Relaxed structures: I41/amd In2S3(001) on I41/a BaMoO4(001)

1 cell of In2S3(001) on 2 of BaMoO4(001), with [010] along [110]; the film is strained by +3.4% and +3.4% in the plane and −4.2% along its normal. The learned potential PET-MAD placed the film on the substrate, for up to three pairs of terminations. DFT then relaxed up to 6 Å on each side of the interface, with the rest of the substrate held and the rest of the film rigid, and the same atoms of each slab alone.

The interface (12 Ba, 24 In, 12 Mo, 48 O and 36 S atoms), relaxed in r2SCAN+rVV10:
132
Lattice="5.5882 5.5882 0 -5.5882 5.5882 0 0 0 53.76" pbc="T T F"
O -1.234 2.029 6.573
O 1.219 3.564 6.572
O -1.234 7.617 6.573
O 1.219 9.152 6.572
Ba -2.795 5.587 7.508
Ba 2.793 5.587 7.508
Mo -0.004 2.792 7.564
Mo -0.004 8.38 7.564
O 0.779 1.481 8.502
O -0.783 4.098 8.511
O 0.779 7.07 8.502
O -0.783 9.687 8.511
O -3.495 4.094 9.674
O 2.093 4.094 9.674
O -2.094 7.081 9.673
O 3.495 7.08 9.673
Ba -0.001 0.001 10.653
Mo -2.794 2.794 10.656
Mo 2.795 2.794 10.656
Ba -0.001 5.589 10.653
O 1.496 2.102 11.646
O -1.496 3.486 11.646
O 1.496 7.69 11.646
O -1.495 9.074 11.646
O -4.093 4.896 12.818
O 1.496 4.896 12.818
O -1.496 6.28 12.818
O 4.093 6.28 12.818
Ba 0 2.794 13.81
Mo -2.794 5.588 13.81
Mo 2.794 5.588 13.81
Ba 0 8.382 13.81
O -2.102 4.29 14.803
O 3.486 4.29 14.803
O -3.486 6.887 14.803
O 2.102 6.887 14.803
O -0.692 1.299 15.974
O 0.692 4.29 15.974
O -0.692 6.887 15.974
O 0.692 9.878 15.974
Mo 0 0 16.967
Ba -2.794 2.794 16.967
Ba 2.794 2.794 16.967
Mo 0 5.588 16.967
O -1.299 4.896 17.959
O 4.29 4.896 17.959
O -4.29 6.28 17.959
O 1.299 6.28 17.959
O -1.299 2.102 19.131
O 1.299 3.486 19.131
O -1.299 7.69 19.131
O 1.299 9.074 19.131
Mo 0 2.794 20.131
Ba -2.794 5.587 20.098
Ba 2.795 5.588 20.101
Mo 0 8.382 20.118
O 0.709 1.499 21.119
O -0.704 4.091 21.119
O 0.724 7.09 21.098
O -0.719 9.676 21.099
O 1.987 4.019 22.224
O -3.603 4.082 22.189
O -1.977 7.098 22.179
O 3.61 7.161 22.217
Mo -2.756 2.863 23.16
Mo -2.82 8.313 23.157
Ba 0.091 5.679 23.307
Ba -0.084 11.088 23.308
O -1.639 9.107 24.148
O 1.557 1.843 24.165
O -1.537 3.738 24.164
O 1.658 7.649 24.151
S -4.079 4.457 26.136
S -1.484 6.715 26.138
S -1.161 1.446 26.331
S 1.187 4.136 26.33
In 1.5 1.557 26.398
In -1.475 4.025 26.398
In 0.014 8.379 27.283
S 4.105 4.198 28.778
In 1.36 4.32 28.829
In 4.256 6.85 28.83
S 1.51 6.972 28.778
S 1.345 1.539 28.954
S -1.317 4.043 28.953
In -2.78 5.585 30.247
S 1.508 4.285 31.331
S 4.106 6.885 31.331
In 4.084 4.303 31.409
In 1.529 6.868 31.41
S -1.242 7.126 31.48
S 1.271 9.631 31.48
In -4.063 4.31 34.041
In -1.497 6.859 34.039
S 1.266 7.125 33.97
S -1.24 9.636 33.97
S -1.48 4.283 34.117
S -4.079 6.888 34.115
In 2.808 5.587 35.203
S -1.318 1.462 36.591
S 1.347 4.118 36.587
In -1.385 4.186 36.615
S -4.114 4.255 36.64
S -1.446 6.912 36.639
In -4.176 6.982 36.613
In 0.013 8.379 38.028
S 1.311 1.488 39.111
S -1.287 4.092 39.113
In -1.271 1.515 39.189
In 1.298 4.063 39.187
S 4.058 4.331 39.259
S 1.555 6.841 39.258
S 1.551 4.328 41.747
S 4.063 6.838 41.749
In 1.289 7.095 41.818
In -1.263 9.661 41.819
S -1.287 7.078 41.895
S 1.313 9.678 41.894
In 0.013 2.79 42.983
S -1.496 4.3 44.211
S -4.067 6.87 44.207
In -1.328 7.036 44.415
In 1.355 9.717 44.416
S 1.358 7.032 44.461
S -1.332 9.723 44.462
In 2.81 5.585 45.979
In -1.375 4.179 46.711
In -4.185 6.987 46.706
S -4.006 4.359 46.907
S -1.554 6.808 46.909
S -1.202 1.575 47.191
S 1.229 4.005 47.19

The strained slab of I41/amd In2S3(001) alone (24 In and 36 S atoms), relaxed in r2SCAN+rVV10:
60
Lattice="5.5882 5.5882 0 -5.5882 5.5882 0 0 0 34.56" pbc="T T F"
S -3.99 4.374 6.704
S -1.564 6.8 6.705
S -1.208 1.569 6.982
S 1.241 4.017 6.982
In -1.384 4.194 7.174
In -4.17 6.98 7.174
In 0.018 8.38 7.918
S 4.157 4.241 9.431
S 1.466 6.932 9.431
In 1.462 4.237 9.478
In 4.161 6.935 9.478
S 1.31 1.499 9.683
S -1.275 4.085 9.682
In -2.776 5.586 10.952
S 1.512 4.287 11.995
S 4.111 6.886 11.995
In 4.088 4.305 12.073
In 1.534 6.869 12.074
S -1.238 7.128 12.144
S 1.275 9.632 12.144
S 1.271 7.127 14.634
S -1.236 9.638 14.634
In -4.059 4.312 14.705
In -1.493 6.86 14.704
S -1.476 4.285 14.782
S -4.075 6.889 14.779
In 2.812 5.588 15.867
S -1.314 1.464 17.255
S 1.352 4.119 17.251
In -1.38 4.187 17.279
S -4.11 4.257 17.304
S -1.442 6.913 17.303
In -4.172 6.983 17.278
In 0.017 8.38 18.692
S 1.315 1.489 19.776
S -1.282 4.093 19.777
In -1.266 1.517 19.854
In 1.302 4.065 19.851
S 4.063 4.332 19.923
S 1.559 6.842 19.923
S 1.556 4.329 22.411
S 4.067 6.84 22.414
In 1.293 7.097 22.483
In -1.259 9.662 22.484
S -1.283 7.079 22.559
S 1.318 9.679 22.558
In 0.017 2.791 23.648
S -1.491 4.301 24.875
S -4.063 6.872 24.871
In -1.323 7.038 25.08
S 1.363 7.033 25.126
S -1.327 9.725 25.126
In 1.359 9.718 25.08
In 2.814 5.586 26.644
In -1.371 4.18 27.375
In -4.18 6.988 27.37
S -4.002 4.36 27.571
S -1.549 6.809 27.573
S -1.198 1.577 27.856
S 1.233 4.006 27.854
